Relaxed structures from a DFT study of randomly placed Mo atoms on Si sites in Mo5Si3 (I4/mcm); 6.2 per 100 lattice sites, or 17% of the Si sites

They can include metastable forms, forms that only their symmetry keeps from distorting, and reference structures, such as a clean host or a free molecule. Many lattices were held, and may come from another functional. Learned potentials proposed many of the starting structures, and made any amorphous part.

A periodic cell (132 Mo and 60 Si atoms), relaxed in PBEsol with the lattice free:
192
Lattice="-9.6611 -9.6498 -0.0135 -9.69 9.6787 -0.0034 -0.0127 -0.0077 -14.6697" pbc="T T T"
Mo -7.045 -5.568 -14.676
Si -12.967 -1.714 -14.674
Mo -2.166 0.65 -14.666
Mo -13.882 2.637 -14.669
Si -11.33 -6.513 -14.567
Mo -5.728 -2.637 -14.601
Mo -11.324 2.896 -14.602
Mo -12.226 5.335 -14.557
Si -8.058 6.443 -14.644
Si -14.512 -4.807 -13.481
Mo -4.825 -0.054 -13.459
Si -19.336 0.011 -13.472
Mo -14.538 -0.011 -13.459
Mo -9.892 0.277 -13.486
Mo -9.702 -4.834 -13.447
Si -4.87 -4.843 -13.402
Mo -9.649 4.837 -13.426
Mo -13.788 -2.66 -12.258
Mo -8.969 -2.15 -12.302
Mo -2.157 -0.749 -12.255
Mo -17.179 0.769 -12.255
Mo -7.476 0.758 -12.254
Si -12.832 1.645 -12.328
Mo -5.606 2.673 -12.252
Si -11.336 6.48 -12.264
Mo -10.276 -7.487 -12.227
Si -8.018 -6.429 -12.239
Mo -12.355 -5.446 -12.246
Mo -7.042 -4.089 -12.235
Si -11.294 -3.182 -12.216
Mo -4.162 -2.666 -12.224
Si -16.166 -1.624 -12.153
Si -6.504 -1.606 -12.15
Mo -11.917 -0.753 -12.22
Mo -3.089 1.733 -12.246
Mo -15.239 2.632 -12.238
Si -8.031 3.242 -12.192
Mo -12.371 4.12 -12.162
Mo -7.007 5.539 -12.224
Mo -8.998 7.52 -12.198
Mo -10.336 2.307 -12.051
Mo -9.662 -4.803 -10.994
Si -4.866 -4.839 -11.002
Si -19.344 0.013 -11.028
Mo -14.475 0.019 -11.018
Si -9.664 0.024 -11.019
Mo -4.832 -0.003 -11.024
Si -4.872 4.836 -11.012
Mo -9.702 4.879 -10.971
Mo -8.886 -7.501 -9.788
Mo -11.404 -6.548 -9.796
Mo -7.029 -5.554 -9.811
Mo -12.376 -4.088 -9.79
Mo -5.569 -2.679 -9.78
Mo -15.15 -2.645 -9.815
Mo -10.377 -2.136 -9.843
Si -3.245 -1.635 -9.787
Mo -7.523 -0.672 -9.775
Mo -17.174 -0.611 -9.809
Mo -2.166 0.636 -9.805
Mo -11.846 0.731 -9.817
Si -6.467 1.613 -9.784
Si -16.12 1.656 -9.81
Mo -13.825 2.687 -9.798
Mo -4.211 2.678 -9.799
Mo -7.012 4.074 -9.774
Mo -12.356 5.595 -9.783
Mo -7.961 6.581 -9.776
Mo -10.487 7.525 -9.776
Si -8.035 -3.164 -9.708
Si -12.846 -1.62 -9.675
Mo -8.932 2.222 -9.747
Si -11.345 3.221 -9.655
Mo -9.689 -4.809 -8.57
Si -19.345 0.03 -8.563
Mo -14.519 0.025 -8.567
Si -9.675 0.044 -8.592
Si -14.53 4.825 -8.584
Mo -4.83 -0.004 -8.549
Si -4.865 4.83 -8.546
Mo -9.704 4.896 -8.548
Si -3.194 1.674 -7.455
Mo -10.362 -7.506 -7.352
Mo -12.383 -5.524 -7.352
Mo -6.997 -4.194 -7.36
Mo -4.131 -2.686 -7.377
Mo -9.041 -2.123 -7.352
Si -16.206 -1.618 -7.449
Si -8.075 -6.454 -7.343
Mo -11.436 -3.077 -7.345
Mo -13.902 -2.636 -7.321
Mo -6.585 -1.713 -7.325
Mo -2.169 -0.658 -7.306
Mo -11.844 -0.609 -7.347
Mo -17.181 0.751 -7.32
Mo -7.513 0.805 -7.343
Mo -12.826 1.757 -7.349
Mo -10.327 2.197 -7.327
Mo -15.313 2.681 -7.345
Mo -5.579 2.673 -7.302
Si -8.049 3.262 -7.321
Mo -12.347 4.219 -7.348
Mo -7.01 5.548 -7.33
Mo -9.018 7.526 -7.343
Si -11.352 6.538 -7.246
Si -9.656 -9.64 -6.114
Mo -9.677 -4.811 -6.137
Mo -14.535 -0.006 -6.144
Si -9.67 0.041 -6.108
Mo -4.808 0.042 -6.127
Si -14.531 4.827 -6.121
Si -4.864 4.829 -6.094
Mo -9.695 4.868 -6.11
Si -12.865 -1.644 -5.001
Si -11.325 3.168 -4.969
Mo -8.917 -7.482 -4.867
Si -11.271 -6.424 -4.948
Mo -7.009 -5.595 -4.89
Mo -12.351 -4.119 -4.87
Mo -7.931 -3.078 -4.931
Mo -5.474 -2.657 -4.931
Mo -15.247 -2.643 -4.875
Mo -10.386 -2.14 -4.891
Mo -3.073 -1.707 -4.926
Mo -17.174 -0.749 -4.898
Mo -7.501 -0.596 -4.895
Mo -11.845 0.704 -4.881
Mo -2.161 0.807 -4.885
Si -16.141 1.615 -4.894
Si -6.441 1.667 -4.895
Mo -8.925 2.204 -4.88
Mo -13.828 2.673 -4.902
Mo -4.085 2.665 -4.877
Mo -7.035 4.111 -4.859
Mo -12.35 5.482 -4.888
Si -8.041 6.445 -4.913
Mo -10.324 7.502 -4.855
Mo -9.675 -4.82 -3.696
Si -19.335 0.042 -3.678
Mo -14.494 -0.002 -3.707
Si -9.68 0.022 -3.671
Mo -4.835 0.024 -3.684
Si -14.541 4.827 -3.676
Si -4.85 4.827 -3.664
Mo -9.719 4.869 -3.658
Si -6.538 -1.627 -2.551
Mo -10.44 -7.475 -2.455
Si -8.055 -6.458 -2.452
Mo -12.317 -5.605 -2.454
Si -11.311 -3.233 -2.485
Mo -13.776 -2.637 -2.474
Mo -4.21 -2.578 -2.526
Si -16.142 -1.609 -2.482
Mo -11.884 -0.778 -2.508
Mo -2.139 -0.672 -2.462
Mo -17.171 0.744 -2.48
Si -12.887 1.648 -2.481
Mo -10.373 2.179 -2.475
Mo -5.588 2.668 -2.457
Si -8.059 3.25 -2.499
Mo -12.312 4.1 -2.463
Mo -7.041 -4.131 -2.445
Mo -8.997 -2.16 -2.448
Mo -7.504 0.768 -2.421
Si -3.244 1.605 -2.396
Mo -15.263 2.665 -2.443
Mo -7.023 5.582 -2.446
Si -11.39 6.515 -2.429
Mo -8.95 7.49 -2.446
Si -14.495 -4.807 -1.253
Mo -14.548 -0.002 -1.262
Si -9.692 0.014 -1.26
Mo -9.708 -4.857 -1.24
Mo -4.707 -4.666 -1.187
Si -19.318 0.032 -1.243
Mo -4.842 -0.048 -1.227
Mo -9.697 4.847 -1.216
Mo -12.011 0.527 -0.173
Mo -12.316 -4.12 -0.072
Mo -3.145 -1.902 -0.071
Mo -8.781 2.25 -0.054
Mo -8.928 -7.487 -0.049
Si -8.13 -3.199 -0.044
Mo -15.265 -2.647 -0.032
Mo -10.471 -2.167 -0.01
Mo -17.16 -0.729 -0.02
Mo -7.539 -0.691 -0.006
Si -16.164 1.631 -0.02
Si -6.39 1.598 -0.003
Mo -4.132 2.679 -0.015
Mo -6.991 4.116 -0.028
Mo -10.342 7.495 -0.033

A periodic cell (132 Mo and 60 Si atoms), relaxed in PBEsol with the lattice free:
192
Lattice="-9.6787 9.6663 0.013 4.8355 4.8458 12.214 9.6949 9.6757 -4.8888" pbc="T T T"
Mo 4.853 9.645 -3.655
Si 9.696 9.677 -3.68
Mo -0.044 14.511 -3.64
Mo 5.062 14.721 -3.631
Mo 5.524 7.014 -2.459
Mo 7.551 8.974 -2.454
Mo 2.254 10.429 -2.483
Si 6.479 11.245 -2.465
Mo 8.985 11.832 -2.463
Mo 4.175 12.366 -2.49
Mo 0.698 17.163 -2.452
Si 3.104 17.787 -2.453
Si 3.18 8.037 -2.379
Mo -0.726 11.869 -2.425
Si 1.651 12.909 -2.434
Mo 7.086 13.626 -2.405
Mo -2.655 13.775 -2.447
Mo 2.643 15.276 -2.418
Si -1.674 16.162 -2.34
Mo 0.081 9.545 -1.191
Mo 4.898 9.677 -1.209
Si -4.838 14.484 -1.223
Mo -0.014 14.529 -1.206
Si 4.833 14.497 -1.178
Si 0.032 19.35 -1.218
Si -1.58 3.155 -0.051
Mo -2.609 5.411 -0.149
Mo 0.759 2.179 0.003
Mo 2.647 4.125 -0.017
Mo 1.59 6.796 -0.012
Mo -5.68 7.045 -0.037
Mo 4.146 6.999 -0.009
Mo -0.952 7.352 -0.041
Mo 6.594 7.937 0.01
Mo -7.528 8.956 0.001
Mo 2.455 9.162 0.022
Mo -2.262 10.38 -0.028
Mo 7.554 10.443 -0.02
Si -6.454 11.308 -0.012
Si 3.328 11.418 -0.008
Mo 0.813 11.914 -0.012
Mo 10.429 11.853 -0.018
Mo -4.093 12.335 -0.011
Mo 5.648 12.337 0.02
Si -1.593 12.843 0.032
Si 8.126 12.873 0.037
Mo 2.668 13.818 0.011
Mo -2.664 15.145 0
Mo 7.023 15.107 0.035
Si 1.625 16.131 0.045
Mo -0.641 17.19 0.01
Mo 2.178 18.601 0.021
Si -3.327 7.97 0.115
Mo 4.055 16.69 0.083
Mo 0.002 4.816 1.2
Si 4.818 4.82 1.212
Mo 0.098 9.498 1.166
Mo -4.871 9.692 1.247
Mo 4.918 9.673 1.25
Si 9.705 9.709 1.224
Mo 4.822 19.324 1.245
Mo -0.014 14.541 1.265
Si 4.85 14.492 1.254
Si 1.62 3.226 2.45
Mo 2.668 5.534 2.42
Mo -1.961 6.491 2.427
Mo 5.515 6.997 2.438
Si 3.168 8.03 2.42
Mo -2.231 9.025 2.402
Mo -7.528 10.434 2.443
Mo -0.69 11.841 2.387
Mo -5.58 12.329 2.415
Si 11.294 12.873 2.442
Mo -2.686 13.819 2.429
Si 8.01 16.159 2.359
Mo 2.183 20.077 2.449
Mo 0.654 7.398 2.517
Mo 7.557 9.027 2.45
Mo 2.262 10.461 2.475
Si -3.198 11.348 2.536
Si 6.484 11.318 2.473
Mo 8.961 11.87 2.464
Mo 4.134 12.356 2.473
Si 1.629 12.903 2.484
Mo 7.056 13.777 2.494
Mo 2.691 15.217 2.457
Si -1.677 16.198 2.466
Mo 5.536 16.677 2.464
Mo 0.709 17.196 2.454
Mo -4.372 7.151 2.619
Si 3.187 17.701 2.573
Si 4.812 4.817 3.647
Mo -0.017 4.86 3.634
Si 0.006 9.696 3.634
Mo -4.887 9.714 3.696
Mo 4.859 9.655 3.677
Si 9.705 9.723 3.66
Mo -0.01 14.522 3.701
Si 4.885 14.507 3.685
Mo 9.689 14.554 3.662
Mo 4.862 19.355 3.668
Mo 2.169 8.967 4.838
Mo 2.648 4.077 4.876
Mo 4.133 6.978 4.894
Mo -0.645 7.503 4.861
Mo -3.103 7.92 4.941
Mo 6.595 7.933 4.866
Mo -2.199 10.297 4.905
Mo 7.54 10.465 4.893
Si -6.51 11.276 4.921
Mo 0.726 11.82 4.895
Mo 10.47 11.882 4.896
Mo -4.232 12.328 4.91
Mo 5.611 12.349 4.873
Mo -1.738 12.735 4.882
Si 8.092 12.925 4.9
Mo 2.721 13.793 4.883
Mo 12.344 13.781 4.915
Mo -2.685 15.143 4.879
Mo 7.044 15.288 4.902
Mo 1.784 16.254 4.907
Mo 4.228 16.694 4.919
Mo -0.628 17.207 4.888
Mo 8.962 17.164 4.913
Si 6.508 17.76 4.9
Mo 2.189 18.742 4.908
Si 3.259 21.001 4.902
Si 1.681 6.467 4.965
Si 3.22 11.318 4.98
Si 4.82 4.823 6.114
Mo 0.005 4.856 6.101
Si -0.009 9.669 6.096
Mo 4.869 9.661 6.096
Si 9.699 9.724 6.121
Mo 0.005 14.512 6.093
Si 4.887 14.527 6.127
Mo 9.726 14.541 6.1
Mo 4.842 19.348 6.13
Si -1.642 16.159 7.243
Mo 2.664 5.453 7.333
Mo 5.579 6.971 7.327
Mo 0.634 7.502 7.347
Mo 3.112 7.906 7.31
Mo 7.538 8.983 7.305
Mo 2.158 10.313 7.312
Si -3.21 11.32 7.263
Si 6.505 11.294 7.325
Mo -0.733 11.814 7.342
Mo 8.96 11.88 7.303
Mo 4.215 12.35 7.299
Mo 1.747 12.777 7.33
Mo 7.059 13.788 7.324
Mo 2.697 15.222 7.34
Mo 12.345 15.258 7.309
Si 8.089 16.164 7.329
Mo 10.46 17.147 7.312
Si 3.188 17.695 7.256
Mo 4.09 22.014 7.337
Mo -2.169 8.962 7.376
Mo -5.597 12.329 7.365
Si 11.314 12.902 7.364
Mo -2.695 13.81 7.362
Mo 5.597 16.709 7.363
Mo 0.698 17.21 7.358
Mo 7.496 18.65 7.383
Mo 2.196 20.096 7.369
Si 6.419 20.976 7.36
Mo 4.843 9.656 8.52
Si 9.686 9.693 8.55
Mo -0.016 14.536 8.521
Si -0.021 9.667 8.573
Si -4.838 14.484 8.577
Si 4.867 14.543 8.563
Si 3.158 11.326 9.612
Si 1.666 6.488 9.687
Si 6.463 8.066 9.73
Mo 2.16 8.947 9.742
Mo 5.515 12.276 9.678
Si -1.64 12.913 9.711
Si 1.62 16.152 9.739
Mo 4.147 6.988 9.77
Mo -2.201 10.442 9.799
Mo 7.527 10.389 9.802
Mo 0.677 11.841 9.791
Mo -4.097 12.33 9.792
Mo 2.617 13.817 9.789
Mo -2.66 15.275 9.802
Mo -0.762 17.167 9.799
Si -0.053 9.655 10.995
Mo 4.848 9.678 10.965
Si -4.842 14.504 11.002
Mo -0.013 14.501 10.981

A periodic cell (132 Mo and 60 Si atoms), relaxed in PBEsol with the lattice free:
192
Lattice="-0.008 -9.6841 -9.8233 -9.6654 9.661 -4.8968 9.6596 9.6624 -4.8824" pbc="T T T"
Si -0.017 9.615 -18.411
Mo 2.661 5.53 -17.152
Si -1.613 6.429 -17.169
Mo 0.751 7.456 -17.156
Mo 0.124 9.85 -15.955
Si -4.837 4.829 -15.946
Mo -0.003 4.803 -15.945
Si 4.822 4.793 -15.922
Mo -2.368 0.951 -14.977
Mo 0.707 2.197 -14.75
Si 1.632 6.406 -14.763
Mo -0.736 7.452 -14.787
Mo 7.461 0.715 -14.704
Si -6.483 1.627 -14.678
Si 3.184 1.594 -14.651
Mo 5.559 2.622 -14.724
Mo -4.189 2.718 -14.717
Mo 2.661 4.06 -14.742
Mo -2.683 5.575 -14.74
Mo 4.09 6.966 -14.673
Si -3.222 8.055 -14.723
Mo 2.201 8.87 -14.681
Mo -2.227 10.402 -14.687
Si -1.653 3.277 -14.629
Mo 0.612 11.904 -14.541
Mo -4.793 -0.056 -13.514
Mo 4.791 -0.039 -13.465
Mo 0.033 4.808 -13.477
Si 4.828 4.81 -13.489
Si -4.849 4.852 -13.488
Si -0.06 9.642 -13.475
Mo -0.46 -0.009 -13.448
Mo 0.003 14.49 -13.447
Mo -7.383 0.55 -12.375
Mo 0.645 7.385 -12.43
Mo 2.66 -4.246 -12.266
Si -1.658 -3.317 -12.327
Mo -4.134 -2.733 -12.276
Mo 5.59 -2.697 -12.274
Mo 3.047 -1.77 -12.263
Si -6.411 -1.702 -12.261
Mo 2.071 0.699 -12.289
Mo -2.966 1.63 -12.283
Si 6.404 1.582 -12.26
Mo 8.813 2.194 -12.327
Mo -5.466 2.64 -12.251
Mo 4.149 2.669 -12.264
Mo 6.978 4.092 -12.252
Mo -2.688 4.161 -12.261
Mo 2.686 5.525 -12.282
Mo -7.019 5.555 -12.279
Si -1.649 6.443 -12.295
Mo -4.087 6.998 -12.251
Mo -2.242 8.926 -12.272
Mo 2.189 10.286 -12.273
Si -3.234 11.288 -12.252
Mo 0.599 -2.228 -12.223
Mo 7.486 -0.738 -12.243
Mo -0.576 2.287 -12.243
Mo -7.99 2.972 -12.183
Mo 5.547 6.995 -12.243
Mo -0.782 11.819 -12.18
Mo 1.759 12.758 -12.19
Si 1.713 3.203 -12.146
Si 3.172 7.986 -12.115
Mo -2.264 -0.913 -12.008
Mo -4.875 9.677 -11.07
Mo 0.001 -4.852 -11.012
Mo -4.85 0.005 -11.037
Si -0.031 -0.014 -10.996
Mo 4.781 -0.013 -11.039
Si -4.848 4.841 -11.031
Si 4.836 4.832 -11.035
Mo -0.014 4.85 -11.013
Mo 0.138 9.422 -10.979
Mo 4.827 9.68 -11.004
Mo 0.02 14.49 -11.013
Si -1.643 -6.453 -9.852
Si 1.641 -3.191 -9.873
Si -6.546 1.658 -9.851
Si -1.695 3.194 -9.86
Mo 1.627 6.731 -9.887
Mo -2.196 10.388 -9.853
Si 3.212 11.401 -9.889
Mo 0.677 -7.521 -9.822
Mo 2.655 -5.548 -9.776
Mo -2.671 -4.111 -9.803
Mo 4.136 -2.68 -9.822
Mo 2.124 -0.709 -9.809
Mo 3.053 1.757 -9.831
Mo 0.613 2.183 -9.77
Mo -4.156 2.656 -9.817
Mo 5.579 2.682 -9.796
Si 7.998 3.234 -9.775
Mo -6.98 4.158 -9.806
Mo 2.651 4.257 -9.801
Mo -2.697 5.536 -9.788
Mo 6.988 5.574 -9.813
Si -8.064 6.443 -9.809
Mo -5.614 6.982 -9.841
Mo 4.162 7.003 -9.787
Si -3.312 8.038 -9.839
Si 6.463 8.051 -9.765
Mo 0.686 11.822 -9.773
Mo -4.113 12.313 -9.803
Si -1.634 12.88 -9.798
Mo 2.684 13.829 -9.767
Mo -2.655 15.233 -9.774
Si 1.655 16.127 -9.759
Mo -0.721 17.123 -9.777
Mo -0.75 -2.214 -9.744
Si -3.255 -1.646 -9.695
Mo -2.178 0.692 -9.741
Mo -0.889 7.438 -9.724
Mo 2.305 9.129 -9.629
Mo 0.027 -4.875 -8.573
Mo -4.881 0.003 -8.589
Si -0.018 -0.029 -8.563
Mo 4.784 0.012 -8.622
Si -4.831 4.845 -8.578
Mo -0.016 4.832 -8.577
Si 4.864 4.844 -8.564
Mo -4.881 9.659 -8.595
Mo 0.016 14.491 -8.572
Si -0.001 9.67 -8.512
Mo 4.827 9.68 -8.541
Si 1.66 3.169 -7.473
Mo -2.265 8.969 -7.524
Si -3.27 11.317 -7.472
Si -1.622 -3.248 -7.375
Mo 0.728 -2.21 -7.365
Si 3.207 -1.645 -7.417
Mo 2.151 0.689 -7.352
Si -3.191 1.595 -7.413
Mo 4.132 2.678 -7.38
Mo -2.649 4.067 -7.361
Si -6.447 8.035 -7.354
Mo -0.755 11.889 -7.355
Mo -5.607 12.333 -7.363
Si 1.629 12.869 -7.372
Mo -2.195 -0.767 -7.335
Mo -0.73 2.162 -7.331
Mo -5.458 2.677 -7.339
Mo 7.009 4.12 -7.333
Mo 2.688 5.53 -7.347
Mo -6.975 5.588 -7.323
Si 8.051 6.451 -7.336
Mo -4.129 6.984 -7.346
Mo 5.581 7.003 -7.334
Mo -8.927 7.446 -7.332
Mo 0.711 7.414 -7.335
Si 3.184 8.009 -7.295
Mo 7.446 8.927 -7.296
Mo -7.474 10.364 -7.348
Mo 2.181 10.411 -7.268
Si 6.443 11.274 -7.314
Mo 4.109 12.312 -7.328
Mo -2.67 13.758 -7.345
Si -1.656 6.459 -7.218
Si -0.007 -0.023 -6.155
Mo -0.002 -4.861 -6.128
Si -4.809 4.837 -6.12
Mo 0.07 4.776 -6.142
Si 4.846 4.827 -6.122
Mo -0.205 9.582 -6.05
Mo 4.808 9.649 -6.091
Mo -4.851 9.673 -6.129
Mo -0.725 -2.219 -4.936
Mo 2.21 -0.76 -4.936
Mo -2.205 0.727 -4.925
Si 3.201 1.612 -4.939
Mo 0.746 2.173 -4.919
Mo -4.067 2.663 -4.878
Si -1.592 3.189 -4.9
Mo 2.675 4.061 -4.916
Mo -2.65 5.487 -4.901
Mo -5.511 7.007 -4.907
Mo 4.183 6.981 -4.878
Mo -0.524 7.24 -4.872
Si 6.465 8.048 -4.862
Mo -2.869 8.063 -4.923
Mo -7.467 8.929 -4.942
Mo 2.133 8.941 -4.881
Si 1.773 6.427 -4.798
Mo -0.023 -0.036 -3.676
Si -4.813 4.81 -3.667
Mo 0.055 4.767 -3.667
Si 4.84 4.806 -3.68
Mo -0.744 2.178 -2.433
Si 1.607 3.154 -2.375
Mo -2.665 4.077 -2.423
Si -0.003 -0.02 -1.197

A periodic cell (120 Mo and 72 Si atoms), relaxed in PBEsol with the lattice free:
192
Lattice="-9.6077 -9.6075 -0.0001 -9.6077 9.6076 -0.0002 -0.0002 0.0001 -14.5733" pbc="T T T"
Si -16.024 1.613 -14.572
Si -6.416 1.613 -14.572
Mo -9.607 -4.803 -13.359
Si -4.806 -4.804 -13.359
Mo -14.411 0 -13.359
Si -9.609 0 -13.359
Mo -4.803 0 -13.359
Si -0.001 0 -13.359
Mo -9.607 4.804 -13.359
Si -4.806 4.804 -13.359
Mo -10.342 -7.448 -12.145
Si -7.994 -6.418 -12.144
Mo -12.254 -5.537 -12.145
Mo -6.964 -4.07 -12.145
Si -11.22 -3.191 -12.143
Mo -13.677 -2.646 -12.145
Mo -4.069 -2.646 -12.145
Mo -8.874 -2.158 -12.145
Si -16.024 -1.613 -12.144
Si -6.416 -1.613 -12.144
Mo -11.767 -0.734 -12.145
Mo -2.16 -0.734 -12.145
Mo -17.058 0.732 -12.145
Mo -7.45 0.733 -12.144
Si -12.798 1.614 -12.144
Si -3.191 1.614 -12.144
Mo -10.342 2.159 -12.145
Mo -15.145 2.645 -12.145
Mo -5.537 2.645 -12.145
Si -7.994 3.19 -12.144
Mo -12.254 4.071 -12.145
Mo -6.963 5.538 -12.145
Si -11.22 6.417 -12.143
Mo -8.874 7.45 -12.145
Mo -9.607 -4.804 -10.93
Si -4.805 -4.803 -10.93
Mo -14.411 0 -10.93
Si -9.61 0 -10.93
Mo -4.803 0 -10.93
Si -0.002 0 -10.93
Mo -9.607 4.804 -10.93
Si -4.805 4.804 -10.93
Mo -8.873 -7.45 -9.716
Si -11.22 -6.417 -9.715
Mo -6.963 -5.538 -9.716
Mo -12.254 -4.071 -9.715
Si -7.994 -3.19 -9.715
Mo -15.145 -2.644 -9.716
Mo -5.538 -2.644 -9.716
Mo -10.341 -2.159 -9.716
Si -12.798 -1.614 -9.715
Si -3.191 -1.614 -9.715
Mo -17.058 -0.733 -9.716
Mo -7.45 -0.733 -9.716
Mo -11.767 0.734 -9.716
Mo -2.16 0.734 -9.716
Si -16.024 1.613 -9.714
Si -6.416 1.613 -9.714
Mo -8.873 2.158 -9.716
Mo -13.677 2.646 -9.716
Mo -4.07 2.646 -9.716
Si -11.22 3.191 -9.715
Mo -6.963 4.07 -9.716
Mo -12.254 5.536 -9.716
Si -7.994 6.418 -9.715
Mo -10.341 7.449 -9.716
Mo -9.607 -4.803 -8.501
Si -4.806 -4.804 -8.501
Mo -14.411 0 -8.501
Si -9.609 0 -8.501
Mo -4.803 0 -8.501
Si -0.001 0 -8.501
Mo -9.607 4.804 -8.501
Si -4.806 4.804 -8.501
Mo -10.342 -7.448 -7.287
Si -7.994 -6.418 -7.286
Mo -12.254 -5.537 -7.287
Mo -6.963 -4.07 -7.287
Si -11.22 -3.191 -7.285
Mo -13.677 -2.646 -7.287
Mo -4.07 -2.646 -7.287
Mo -8.874 -2.158 -7.287
Si -16.024 -1.613 -7.286
Si -6.416 -1.613 -7.286
Mo -11.767 -0.734 -7.287
Mo -2.16 -0.734 -7.287
Mo -17.058 0.732 -7.287
Mo -7.45 0.732 -7.287
Si -12.798 1.614 -7.286
Si -3.19 1.614 -7.286
Mo -10.342 2.159 -7.288
Mo -15.145 2.645 -7.287
Mo -5.537 2.645 -7.287
Si -7.994 3.19 -7.286
Mo -12.254 4.071 -7.288
Mo -6.964 5.538 -7.287
Si -11.22 6.417 -7.285
Mo -8.874 7.45 -7.287
Mo -9.607 -4.804 -6.072
Si -4.805 -4.804 -6.072
Mo -14.411 0 -6.072
Si -9.61 0 -6.073
Mo -4.803 0 -6.072
Si -0.002 0 -6.072
Mo -9.607 4.804 -6.072
Si -4.805 4.804 -6.072
Mo -8.873 -7.45 -4.858
Si -11.22 -6.417 -4.857
Mo -6.963 -5.538 -4.858
Mo -12.254 -4.071 -4.858
Si -7.994 -3.19 -4.857
Mo -15.145 -2.644 -4.859
Mo -5.538 -2.644 -4.859
Mo -10.341 -2.159 -4.858
Si -12.798 -1.614 -4.858
Si -3.191 -1.614 -4.858
Mo -17.058 -0.733 -4.859
Mo -7.45 -0.733 -4.859
Mo -11.767 0.734 -4.858
Mo -2.16 0.734 -4.858
Si -16.024 1.613 -4.856
Si -6.416 1.613 -4.856
Mo -8.873 2.158 -4.858
Mo -13.677 2.646 -4.859
Mo -4.07 2.646 -4.858
Si -11.22 3.191 -4.857
Mo -6.963 4.07 -4.859
Mo -12.254 5.536 -4.858
Si -7.994 6.418 -4.857
Mo -10.341 7.449 -4.858
Mo -9.607 -4.803 -3.643
Si -4.806 -4.804 -3.644
Mo -14.411 0 -3.643
Si -9.609 0 -3.644
Mo -4.803 0 -3.643
Si -0.001 0 -3.643
Mo -9.607 4.804 -3.643
Si -4.806 4.804 -3.644
Mo -10.342 -7.448 -2.43
Si -7.994 -6.418 -2.429
Mo -12.254 -5.537 -2.43
Mo -6.963 -4.07 -2.429
Si -11.22 -3.191 -2.427
Mo -13.677 -2.646 -2.429
Mo -4.069 -2.646 -2.429
Mo -8.874 -2.158 -2.43
Si -16.023 -1.613 -2.428
Si -6.416 -1.613 -2.428
Mo -11.767 -0.734 -2.43
Mo -2.159 -0.734 -2.43
Mo -17.057 0.732 -2.429
Mo -7.45 0.733 -2.429
Si -12.798 1.614 -2.428
Si -3.19 1.614 -2.428
Mo -10.341 2.159 -2.43
Mo -15.145 2.645 -2.429
Mo -5.537 2.645 -2.429
Si -7.994 3.19 -2.429
Mo -12.254 4.071 -2.43
Mo -6.963 5.538 -2.43
Si -11.22 6.417 -2.427
Mo -8.874 7.45 -2.43
Mo -9.607 -4.804 -1.214
Si -4.805 -4.803 -1.215
Mo -14.411 0 -1.214
Si -9.61 0 -1.215
Mo -4.803 0 -1.214
Si -0.002 0 -1.215
Mo -9.607 4.804 -1.214
Si -4.805 4.804 -1.215
Mo -8.873 -7.45 0
Si -11.22 -6.417 0.001
Mo -6.963 -5.538 -0.001
Mo -12.253 -4.071 0
Si -7.994 -3.19 0.001
Mo -15.145 -2.644 -0.001
Mo -5.538 -2.644 -0.001
Mo -10.341 -2.159 0
Si -12.798 -1.614 0
Si -3.19 -1.614 0
Mo -17.057 -0.733 -0.001
Mo -7.45 -0.733 -0.001
Mo -11.767 0.734 -0.001
Mo -2.16 0.734 -0.001
Mo -8.873 2.158 -0.001
Mo -13.677 2.646 -0.001
Mo -4.07 2.646 -0.001
Si -11.22 3.191 0
Mo -6.963 4.07 -0.001
Mo -12.254 5.536 0
Si -7.994 6.418 0
Mo -10.341 7.449 0
